Relaxed structures from a DFT study of these cases:
- the reaction O-H* + Ru(PhEt)(Et-chd) → O-Ru(PhEt)(Et-chd·H)* (Ru(PhEt)(Et-chd) = (1-ethyl-1,4-cyclohexadiene)(ethylbenzene)ruthenium) at a full inhibitor layer of bis(dimethylamino)dimethylsilane (bound by SiMe2(NMe2)2 + H* → SiC4H12N* + C2H7N; 2.1 per nm²), less one molecule per cell, on amorphous SiO2 with 4.1 OH per nm²
- the reaction Ru(PhEt)(Et-chd) → Ru(PhEt)* + Et-chd (Ru(PhEt)(Et-chd) = (1-ethyl-1,4-cyclohexadiene)(ethylbenzene)ruthenium) at a full inhibitor layer of bis(dimethylamino)dimethylsilane (bound by SiMe2(NMe2)2 + H* → SiC4H12N* + C2H7N; 2.1 per nm²), less one molecule per cell, on amorphous SiO2 with 4.1 OH per nm²
- (1-ethyl-1,4-cyclohexadiene)(ethylbenzene)ruthenium adsorbed on a full inhibitor layer of bis(dimethylamino)dimethylsilane (bound by SiMe2(NMe2)2 + H* → SiC4H12N* + C2H7N; 2.1 per nm²), less one molecule per cell, on amorphous SiO2 with 4.1 OH per nm²
- the reaction [C4H12NSi]* + Ru(PhEt)(Et-chd) → [C4H12NSi]Ru(PhEt)* + Et-chd (Ru(PhEt)(Et-chd) = (1-ethyl-1,4-cyclohexadiene)(ethylbenzene)ruthenium) at a full inhibitor layer of bis(dimethylamino)dimethylsilane (bound by SiMe2(NMe2)2 + H* → SiC4H12N* + C2H7N; 2.1 per nm²), less one molecule per cell, on amorphous SiO2 with 4.1 OH per nm²
- the reaction [C4H12NSi]* + Ru(PhEt)(Et-chd) → [C4H12NSi]Ru(PhEt)* + Et-chd (Ru(PhEt)(Et-chd) = (1-ethyl-1,4-cyclohexadiene)(ethylbenzene)ruthenium) at a full inhibitor layer of bis(dimethylamino)dimethylsilane (bound by SiMe2(NMe2)2 + H* → SiC4H12N* + C2H7N; 2.1 per nm²) on amorphous SiO2 with 4.1 OH per nm²
- (1-ethyl-1,4-cyclohexadiene)(ethylbenzene)ruthenium adsorbed on a full inhibitor layer of bis(dimethylamino)dimethylsilane (bound by SiMe2(NMe2)2 + H* → SiC4H12N* + C2H7N; 2.1 per nm²) on amorphous SiO2 with 4.1 OH per nm²
- the reaction Ru(PhEt)(Et-chd) → Ru(PhEt)* + Et-chd (Ru(PhEt)(Et-chd) = (1-ethyl-1,4-cyclohexadiene)(ethylbenzene)ruthenium) at a full inhibitor layer of bis(dimethylamino)dimethylsilane (bound by SiMe2(NMe2)2 + H* → SiC4H12N* + C2H7N; 2.1 per nm²) on amorphous SiO2 with 4.1 OH per nm²
- the reaction O-H* + Ru(PhEt)(Et-chd) → O-Ru(PhEt)(Et-chd·H)* (Ru(PhEt)(Et-chd) = (1-ethyl-1,4-cyclohexadiene)(ethylbenzene)ruthenium) at a full inhibitor layer of bis(dimethylamino)dimethylsilane (bound by SiMe2(NMe2)2 + H* → SiC4H12N* + C2H7N; 2.1 per nm²) on amorphous SiO2 with 4.1 OH per nm²

They can include metastable forms and reference structures, such as a clean host or a free molecule. Learned potentials proposed many of the starting structures, and made any amorphous part.

A slab (C16H44N2O60RuSi31), relaxed in r2SCAN+rVV10 with the first 34 atoms held:
154
Lattice="12.0481 0 0 -0.1842 12.0409 0 0 0 30" pbc="T T F"
H 6.495 8.504 6
H 1.397 2.37 6.221
H 5.891 4.253 6.189
H 11.44 11.547 6.236
O 0.269 11.591 6.618
O 0.771 2.226 6.933
O 8.161 3.645 7.092
H 10.633 4.226 7.212
Si 6.606 3.958 7.436
Si 6.571 8.685 7.449
Si 0.771 0.764 7.654
O 7.192 10.182 7.744
H 2.94 4.14 7.884
Si 9.444 3.98 8.027
O 5.941 2.668 8.148
O 7.549 7.546 8.092
O 5.076 8.57 8.086
O 2.237 0.405 8.21
O 6.488 5.182 8.481
O 9.145 0.083 8.704
O 11.695 0.874 8.784
O 9.067 5.368 8.81
O 3.884 10.753 8.875
O 9.703 2.679 8.951
Si 7.654 6.183 8.968
Si 7.948 10.878 9.001
Si 3.326 0.06 9.346
Si 10.2 1.178 9.301
Si 4.285 9.267 9.312
O 8.806 9.659 9.647
O 2.968 8.441 9.835
O 6.863 11.426 10.101
O 5.329 9.28 10.562
O 2.308 11.819 10.685
Si 3.025 4.295 9.33
O 3.028 5.89 9.466
O 4.473 1.162 9.66
Si 5.367 2.51 9.663
O 4.392 3.744 9.993
O 1.815 3.587 10.144
O 7.326 6.446 10.53
Si 2.854 7.022 10.574
O 6.559 2.612 10.771
O 10.342 1.079 10.898
Si 9.183 9.478 11.224
O 1.403 6.791 11.265
O 11.737 3.263 11.527
O 10.652 10.033 11.524
O 4.13 7.036 11.588
Si 1.307 3.31 11.659
O 9.011 7.965 11.738
Si 7.088 11.492 11.706
O 9.059 3.163 11.829
Si 10.483 2.328 11.915
Si 4.969 8.403 11.92
O 7.977 0.852 12.037
Si 7.601 2.414 11.995
Si 7.666 7.084 11.973
Si 1.997 0.282 12.139
O 8.134 10.34 12.108
O 1.958 1.919 12.216
O 0.311 11.813 12.36
O 6.41 7.978 12.507
O 1.699 4.579 12.624
Si 1.166 6.124 12.729
O 5.835 11.374 12.72
Si 11.394 10.622 12.836
O 3.988 9.27 12.863
O 7.954 5.983 13.099
O 11.704 6.127 13.327
O 2.736 11.613 13.269
O 10.76 1.823 13.402
O 0.214 9.367 13.375
O 7.054 2.775 13.469
H 9.303 3.876 13.568
O 1.93 7.186 13.71
O 10.333 11.269 13.897
Si 3.363 10.281 13.965
H 7.947 10.344 14.317
Si 1.135 8.471 14.364
Si 5.941 11.338 14.377
Si 10.304 0.743 14.527
O 9.29 4.208 14.476
H 5.161 6.269 14.454
Si 8.569 5.661 14.569
O 8.749 1.091 14.831
O 7.144 10.369 14.85
Si 7.354 1.935 14.865
Si 11.316 6.446 14.901
O 2.282 9.483 14.888
O 4.556 10.732 14.943
O 6.213 0.79 14.957
O 9.732 6.747 14.951
H 5.082 7.948 15.036
H 1.648 2.874 15.055
C 5.061 6.898 15.343
H 2.621 4.316 15.354
O 0.101 7.773 15.406
O 7.466 5.6 15.728
O 11.237 0.84 15.819
C 2.02 3.541 15.836
O 11.72 5.202 15.822
H 4.079 6.736 15.79
H 7.294 3.843 16.025
O 7.173 2.882 16.145
H 11.374 1.721 16.279
H 7.714 8.779 16.392
H 2.692 2.964 16.475
Si 6.422 6.681 16.603
Si 0.621 4.29 16.791
H 9.815 3.974 17.012
C 7.668 7.983 17.135
H 8.662 7.552 17.277
N 11.642 3.004 17.394
H 4.128 5.299 17.589
H 4.623 10.381 17.638
H 5.192 3.871 17.684
C 10.276 3.363 17.786
H 1.783 6.228 17.764
H 2.979 8.469 17.765
H 9.674 2.456 17.895
H 1.237 1.887 18.11
C 4.957 4.845 18.129
N 6.124 5.728 18.088
H 7.497 8.521 18.125
C 1.223 5.382 18.171
C 0.225 2.16 18.415
H 7.46 4.101 18.377
H 11.704 1.234 18.53
C 3.739 8.599 18.527
C 4.641 9.689 18.471
Ru 5.777 7.818 18.604
H 10.249 3.907 18.741
H 8.142 5.713 18.697
H 0.39 5.79 18.748
C 7.25 5.096 18.788
H 1.881 4.844 18.857
H 4.644 4.688 19.167
H 0.273 2.659 19.392
H 6.351 10.62 19.404
C 5.619 9.826 19.496
H 3.242 6.79 19.613
C 3.874 7.671 19.594
H 7.007 4.997 19.851
C 5.657 8.976 20.637
C 4.822 7.849 20.66
H 4.663 5.868 21.422
H 6.373 9.148 21.432
C 4.836 6.879 21.805
H 5.827 6.877 22.268
H 2.775 7.226 22.397
C 3.769 7.216 22.849
H 3.948 8.205 23.275
H 3.767 6.488 23.661
